Relaxed structures: F-43m AlAs(110) on Pnma Sr3SiO(100)

3 cells of AlAs(110) on 1 of Sr3SiO(100), with [1-1-2] along [001]; the film is strained by +2.6% and +2.5% in the plane and −1.3% along its normal. The learned potential PET-MAD placed the film on the substrate, for up to three pairs of terminations. DFT then relaxed up to 6 Å on each side of the interface, with the rest of the substrate held and the rest of the film rigid, and the same atoms of each slab alone.

The interface (27 Al, 27 As, 14 O, 14 Si and 42 Sr atoms), relaxed in r2SCAN+rVV10:
124
Lattice="7.1204 0 0 0 10.0566 0 0 0 56" pbc="T T F"
Sr 1.285 0.062 7.113
Sr 1.285 4.967 7.112
Sr 3.932 2.515 8.183
O 3.379 0.053 8.404
O 3.379 4.97 8.402
Sr 3.501 7.544 8.429
Si 0.223 7.542 8.545
Si 0.118 2.514 8.659
Sr 5.576 5.193 9.85
Sr 5.574 9.891 9.851
Sr 2.043 0.248 10.466
Sr 2.043 4.779 10.464
Si 3.635 7.543 11.817
Sr 6.735 2.515 11.948
Sr 0.329 7.543 11.932
O 7.112 0.012 11.961
O 7.113 5.014 11.96
Si 3.574 2.515 12.121
Sr 5.162 5.318 13.537
Sr 5.162 9.767 13.537
Sr 1.602 0.29 13.891
Sr 1.602 4.738 13.891
Sr 3.958 2.514 15.446
Si 7.096 7.543 15.374
O 3.56 0 15.491
O 3.56 5.028 15.491
Sr 3.163 7.543 15.535
Si 0.025 2.514 15.608
Sr 5.519 5.318 17.091
Sr 5.519 9.767 17.091
Sr 1.958 0.29 17.444
Sr 1.958 4.738 17.444
Si 3.585 7.543 18.927
O 0 0 19.044
Sr 6.723 2.514 19
O 0 5.028 19.044
Sr 0.398 7.543 19.089
Si 3.535 2.514 19.161
Sr 5.162 5.318 20.644
Sr 5.162 9.767 20.644
Sr 1.602 0.29 20.998
Sr 1.602 4.738 20.998
Si 7.096 7.543 22.481
O 3.56 0 22.598
Sr 3.958 2.514 22.554
O 3.56 5.028 22.598
Sr 3.163 7.543 22.642
Si 0.025 2.514 22.715
Sr 5.519 5.318 24.198
Sr 5.519 9.767 24.198
Sr 1.958 0.29 24.552
Sr 1.958 4.738 24.552
Si 3.557 7.55 25.945
O 7.111 0.036 26.094
Sr 6.768 2.539 26.062
O 7.117 5.001 26.145
Sr 0.356 7.511 26.152
Si 3.559 2.522 26.271
Sr 5.036 5.279 27.673
Sr 5.094 9.792 27.74
Sr 1.522 0.227 28.097
Sr 1.587 4.852 28.398
Si 6.858 7.52 29.31
O 3.438 10.023 29.387
O 3.666 5.116 29.656
Sr 3.211 7.693 29.874
Sr 3.654 2.232 30.032
Si 0.224 2.466 30.101
Sr 5.473 5.205 31.195
Sr 7.09 9.586 31.612
Al 0.583 2.983 32.546
As 5.303 2.151 32.748
As 2.932 8.85 32.827
As 0.767 5.515 32.894
Al 2.724 6.59 33.626
Al 4.697 0.106 33.944
As 1.718 2.151 34.718
Al 4.121 2.799 34.833
As 4.332 5.363 34.904
Al 6.652 6.299 34.865
As 6.584 8.813 34.858
Al 1.815 9.734 34.894
Al 0.615 2.965 36.802
As 3.011 8.812 36.848
As 5.379 2.136 36.861
As 0.667 5.465 36.872
Al 3.016 6.31 36.864
Al 5.362 9.699 36.859
As 1.83 2.117 38.827
Al 4.18 2.969 38.827
As 4.204 5.469 38.827
Al 6.554 6.322 38.827
As 6.577 8.821 38.827
Al 1.807 9.674 38.827
As 5.391 2.117 40.804
Al 0.62 2.969 40.804
As 0.644 5.469 40.804
Al 2.994 6.322 40.804
As 3.017 8.821 40.804
Al 5.367 9.674 40.804
As 1.83 2.117 42.782
Al 4.18 2.969 42.782
As 4.204 5.469 42.782
Al 6.554 6.322 42.782
As 6.577 8.821 42.782
Al 1.807 9.674 42.782
Al 0.611 2.978 44.742
Al 2.984 6.33 44.742
Al 5.357 9.682 44.742
As 5.371 2.132 44.77
As 0.624 5.484 44.77
As 2.998 8.836 44.77
As 1.84 2.11 46.724
As 4.214 5.462 46.724
As 6.587 8.814 46.724
Al 4.188 2.964 46.812
Al 6.562 6.316 46.812
Al 1.815 9.668 46.812
Al 0.271 3.215 48.217
Al 2.645 6.568 48.217
Al 5.018 9.92 48.217
As 5.272 2.199 48.879
As 0.526 5.551 48.879
As 2.899 8.903 48.879

The strained slab of F-43m AlAs(110) alone (27 Al and 27 As atoms), relaxed in r2SCAN+rVV10:
54
Lattice="7.1204 0 0 0 10.0566 0 0 0 30.24" pbc="T T F"
As 5.253 2.209 7.046
As 0.505 5.561 7.046
As 2.879 8.913 7.045
Al 0.252 3.226 7.707
Al 2.625 6.578 7.707
Al 4.999 9.93 7.707
Al 4.168 2.976 9.113
Al 6.542 6.33 9.112
Al 1.795 9.68 9.112
As 1.821 2.12 9.2
As 4.195 5.473 9.199
As 6.568 8.825 9.199
As 5.351 2.143 11.155
Al 0.591 2.989 11.183
As 0.604 5.496 11.154
Al 2.965 6.34 11.183
As 2.978 8.847 11.154
Al 5.339 9.693 11.182
As 1.809 2.129 13.143
Al 4.159 2.982 13.143
As 4.183 5.481 13.143
Al 6.533 6.334 13.143
As 6.556 8.834 13.143
Al 1.786 9.686 13.143
As 5.369 2.129 15.12
Al 0.599 2.982 15.12
As 0.622 5.481 15.12
Al 2.972 6.334 15.12
As 2.996 8.834 15.12
Al 5.346 9.686 15.12
As 1.809 2.129 17.098
Al 4.159 2.982 17.098
As 4.183 5.481 17.098
Al 6.533 6.334 17.098
As 6.556 8.834 17.098
Al 1.786 9.686 17.098
As 5.35 2.144 19.086
Al 0.589 2.99 19.058
As 0.603 5.496 19.086
Al 2.963 6.342 19.058
As 2.977 8.848 19.086
Al 5.336 9.694 19.058
As 1.819 2.122 21.04
As 4.192 5.474 21.04
As 6.566 8.826 21.04
Al 4.167 2.976 21.128
Al 6.541 6.329 21.128
Al 1.794 9.681 21.128
Al 0.25 3.228 22.533
Al 2.624 6.58 22.533
Al 4.997 9.932 22.533
As 5.251 2.211 23.195
As 0.504 5.563 23.195
As 2.878 8.915 23.195
